Relaxed surfaces of Ni3RhGa4 (P4/mmm)

Miller indices refer to the conventional cell with roughly a = 2.9 Å, c = 11.6 Å. A slab's termination, or an adsorbate's site, needn't be the most stable one. Unless it was free, the lattice is the bulk crystal's, which may come from another functional.

A (104) slab (20 Ga, 15 Ni and 5 Rh atoms), relaxed in r2SCAN:
40
Lattice="2.9271 0 0 0 16.4257 0 0 0 22.7235" pbc="T T F"
Ga 1.464 2.034 7.05
Ga 1.464 6.272 7.078
Ga 1.464 14.344 7.097
Ga 1.464 10.302 7.178
Rh 0 4.171 7.319
Ni 0 16.393 7.313
Ni 0 8.288 7.43
Ni 0 12.329 7.414
Ga 1.464 16.317 9.215
Ga 1.464 4.163 9.318
Ga 1.464 8.23 9.322
Ga 1.464 12.267 9.311
Ni 0 14.308 9.305
Rh 0 2.018 9.361
Ni 0 6.228 9.353
Ni 0 10.267 9.404
Ga 1.464 6.062 11.338
Ga 1.464 14.156 11.293
Ga 1.464 2.004 11.431
Ni 0 4.049 11.353
Ni 0 8.08 11.362
Ga 1.464 10.098 11.385
Ni 0 12.111 11.371
Rh 0 16.293 11.362
Ni 0 5.893 13.319
Ni 0 1.852 13.418
Ga 1.464 3.893 13.413
Ga 1.464 7.93 13.401
Ni 0 9.932 13.37
Ga 1.464 11.997 13.405
Rh 0 14.142 13.362
Ga 1.464 16.268 13.509
Ni 0 3.831 15.309
Ni 0 7.872 15.294
Rh 0 11.989 15.405
Ni 0 16.193 15.41
Ga 1.464 5.858 15.545
Ga 1.464 1.816 15.627
Ga 1.464 9.888 15.646
Ga 1.464 14.126 15.674

A (110) slab (20 Ga, 15 Ni and 5 Rh atoms), relaxed in r2SCAN:
40
Lattice="4.1395 0 0 0 11.5204 0 0 0 22.619" pbc="T T F"
Ga 2.07 4.227 6.969
Ga 2.07 7.294 6.969
Ga 2.07 1.411 7.069
Ga 2.07 10.11 7.069
Rh 0 5.76 7.201
Ni 0 0 7.305
Ni 0 2.809 7.287
Ni 0 8.712 7.287
Ga 0 4.238 9.197
Ga 0 7.283 9.197
Ni 2.07 0 9.301
Ga 0 1.413 9.255
Ni 2.07 2.828 9.288
Rh 2.07 5.76 9.272
Ni 2.07 8.692 9.288
Ga 0 10.107 9.255
Ni 0 0 11.31
Ga 2.07 1.412 11.31
Ni 0 2.847 11.31
Ga 2.07 4.223 11.31
Rh 0 5.76 11.31
Ga 2.07 7.297 11.31
Ni 0 8.674 11.31
Ga 2.07 10.108 11.31
Ni 2.07 0 13.318
Ni 2.07 2.828 13.331
Rh 2.07 5.76 13.347
Ni 2.07 8.692 13.331
Ga 0 1.413 13.364
Ga 0 4.238 13.422
Ga 0 7.283 13.422
Ga 0 10.107 13.364
Ni 0 0 15.314
Ni 0 2.809 15.332
Ni 0 8.712 15.332
Rh 0 5.76 15.418
Ga 2.07 1.411 15.55
Ga 2.07 4.227 15.65
Ga 2.07 7.294 15.65
Ga 2.07 10.11 15.55

A (103) slab (40 Ga, 30 Ni and 10 Rh atoms), relaxed in r2SCAN with the first 30 atoms held:
80
Lattice="5.8542 0 0 0 14.4855 0 0 0 25.9796" pbc="T T F"
Rh 0 2.807 10.976
Rh 2.927 2.807 10.976
Ga 1.464 0.678 11.194
Ga 4.391 0.678 11.194
Ni 0 13.178 11.521
Ni 2.927 13.178 11.521
Ga 1.464 11.165 11.826
Ga 4.391 11.165 11.826
Ni 0 9.162 12.14
Ni 2.927 9.162 12.14
Ga 1.464 7.16 12.454
Ga 4.391 7.16 12.454
Ni 0 5.146 12.759
Ni 2.927 5.146 12.759
Ga 1.464 3.161 13.086
Ga 4.391 3.161 13.086
Rh 0 1.032 13.304
Rh 2.927 1.032 13.304
Ga 1.464 13.389 13.522
Ga 4.391 13.389 13.522
Ni 0 11.404 13.848
Ni 2.927 11.404 13.848
Ga 1.464 9.39 14.154
Ga 4.391 9.39 14.154
Ni 0 7.388 14.468
Ni 2.927 7.388 14.468
Ga 1.464 5.386 14.782
Ga 4.391 5.386 14.782
Ni 0 3.372 15.087
Ni 2.927 3.372 15.087
Ga 1.464 14.383 7.337
Ga 1.464 10.496 7.634
Ga 4.391 10.562 7.699
Ni 0.104 12.462 7.721
Ni 2.823 12.462 7.721
Ga 1.464 6.675 8.179
Ga 4.391 6.673 8.161
Ni 2.936 8.652 8.258
Ni 5.845 8.652 8.258
Ga 1.464 2.59 8.677
Ga 4.391 2.582 8.704
Rh 2.928 4.679 8.722
Rh 5.853 4.679 8.722
Ni 2.932 0.597 9.172
Ni 5.849 0.597 9.172
Ga 4.391 13.053 9.405
Ga 1.464 12.924 9.608
Ni 2.956 10.945 9.88
Ni 5.825 10.945 9.88
Ga 1.464 8.944 10.132
Ga 4.391 8.912 10.14
Ni 0.012 6.954 10.469
Ni 2.915 6.954 10.469
Ga 1.464 4.939 10.727
Ga 4.391 4.944 10.725
Ga 1.464 1.368 15.416
Ga 4.391 1.371 15.412
Rh 2.93 13.739 15.575
Rh 5.851 13.739 15.575
Ga 1.464 11.624 15.877
Ga 4.391 11.596 15.888
Ni 0.037 9.598 16.124
Ni 2.89 9.598 16.124
Ga 4.391 7.633 16.371
Ga 1.464 7.503 16.589
Ni 0.011 5.475 16.783
Ni 2.916 5.475 16.783
Ni 2.93 1.549 17.319
Ni 5.851 1.549 17.319
Ga 1.464 3.537 17.291
Ga 4.391 3.528 17.32
Rh 0.002 11.971 17.866
Rh 2.925 11.971 17.866
Ga 1.464 14.083 17.872
Ga 4.391 14.079 17.861
Ni 3.048 8.08 18.275
Ni 5.733 8.08 18.275
Ga 1.464 9.963 18.406
Ga 4.391 10.038 18.525
Ga 4.391 6.144 18.623

A (111) slab (48 Ga, 36 Ni and 12 Rh atoms), relaxed in r2SCAN:
96
Lattice="8.279 0 0 2.0698 11.7048 0 0 0 26.5628" pbc="T T F"
Rh 8.281 6.036 7.317
Ga 2.085 7.277 7.409
Ga 6.195 7.274 7.409
Ga 2.08 10.037 7.843
Ga 6.2 10.043 7.845
Ni 4.143 8.709 7.922
Ni 8.277 8.751 7.919
Ga 4.14 1.049 8.318
Ga 8.278 1.036 8.314
Ni 8.278 11.337 8.392
Ni 4.141 11.371 8.371
Ga 8.278 3.822 8.523
Ga 4.141 3.782 8.694
Ni 2.063 2.34 8.784
Ni 6.214 2.313 8.79
Rh 2.104 5.207 9.168
Rh 6.177 5.201 9.169
Ga 4.141 6.695 9.215
Ga 8.278 6.837 9.529
Ni 2.142 8.196 9.791
Ni 6.137 8.202 9.788
Ga 4.14 9.641 10.079
Ga 8.278 9.594 10.085
Ni 2.069 11.009 10.305
Ni 6.209 11.019 10.321
Ga 2.065 0.692 10.542
Ga 6.213 0.676 10.559
Ni 8.276 2.103 10.671
Ni 4.142 2.048 10.78
Ga 2.063 3.422 10.941
Ga 6.215 3.419 10.941
Rh 4.14 4.905 11.216
Rh 8.278 4.92 11.262
Ga 2.084 6.404 11.431
Ga 6.195 6.407 11.429
Ni 4.137 7.781 11.682
Ni 8.282 7.782 11.779
Ga 2.078 9.214 12.017
Ga 6.201 9.209 12.011
Ni 8.28 10.615 12.315
Ni 4.139 10.675 12.317
Ga 8.272 0.341 12.516
Ga 4.148 0.315 12.572
Ni 2.087 1.728 12.832
Ni 6.194 1.732 12.836
Ga 4.14 3.072 13.041
Ga 8.279 3.063 13.007
Rh 2.085 4.567 13.28
Rh 6.194 4.576 13.282
Ga 4.139 6.071 13.522
Ga 8.279 6.08 13.556
Ni 2.085 7.411 13.727
Ni 6.193 7.415 13.731
Ga 4.131 8.828 13.991
Ga 8.286 8.802 14.047
Ni 2.069 10.232 14.248
Ni 6.21 10.173 14.246
Ga 8.271 11.634 14.546
Ga 4.148 11.639 14.552
Ni 8.276 1.361 14.784
Ni 4.142 1.362 14.881
Ga 2.084 2.736 15.134
Ga 6.195 2.739 15.132
Rh 4.139 4.238 15.347
Rh 8.28 4.223 15.301
Ga 2.064 5.724 15.622
Ga 6.216 5.721 15.622
Ni 4.137 7.095 15.782
Ni 8.282 7.04 15.892
Ga 2.066 8.466 16.004
Ga 6.214 8.451 16.021
Ni 4.14 9.829 16.242
Ni 8.28 9.839 16.258
Ga 6.209 11.207 16.484
Ga 2.071 11.254 16.478
Ni 2.142 0.941 16.775
Ni 6.137 0.946 16.772
Ga 8.28 2.306 17.034
Ga 4.138 2.448 17.348
Rh 2.102 3.941 17.394
Rh 6.175 3.936 17.394
Ni 2.065 6.83 17.772
Ni 6.216 6.803 17.779
Ga 4.138 5.361 17.869
Ga 8.28 5.321 18.04
Ga 4.139 8.094 18.245
Ga 8.28 8.107 18.249
Ni 2.071 9.511 18.171
Ni 6.207 9.477 18.192
Ni 4.137 0.434 18.641
Ni 8.281 0.392 18.644
Ga 4.149 10.805 18.718
Ga 8.269 10.811 18.72
Ga 2.084 1.869 19.154
Ga 6.194 1.866 19.154
Rh 8.277 3.107 19.246
